Relaxed point defects in CaNi3 (R-3m)

Each is one defect in a periodic cell, named by the atoms that it adds and removes. Nearby atoms may have rearranged, and its site needn't be the most stable one. Unless it was free, the lattice is the bulk crystal's, which may come from another functional.

One interstitial H atom (Ca3HNi9, net moment 3.2 μB), relaxed in r2SCAN with the lattice free:
13
Lattice="2.4889 4.3109 0 2.4889 -4.3109 0 0 11.4959 -8.0946" pbc="T T T"
Ni 2.431 12.888 -8.083
Ca 4.92 11.451 -8.049
Ni 1.229 9.32 -6.148
Ni 3.634 9.32 -6.148
Ni 2.431 11.402 -6.148
H 2.431 4.266 -5.467
Ca 2.431 7.14 -4.667
Ni 4.92 5.703 -4.006
Ca 2.431 4.266 -3.284
Ni 2.431 -0.037 -1.925
Ni 1.194 2.106 -1.925
Ni 3.668 2.106 -1.925
Ni 2.431 -1.482 -0.027
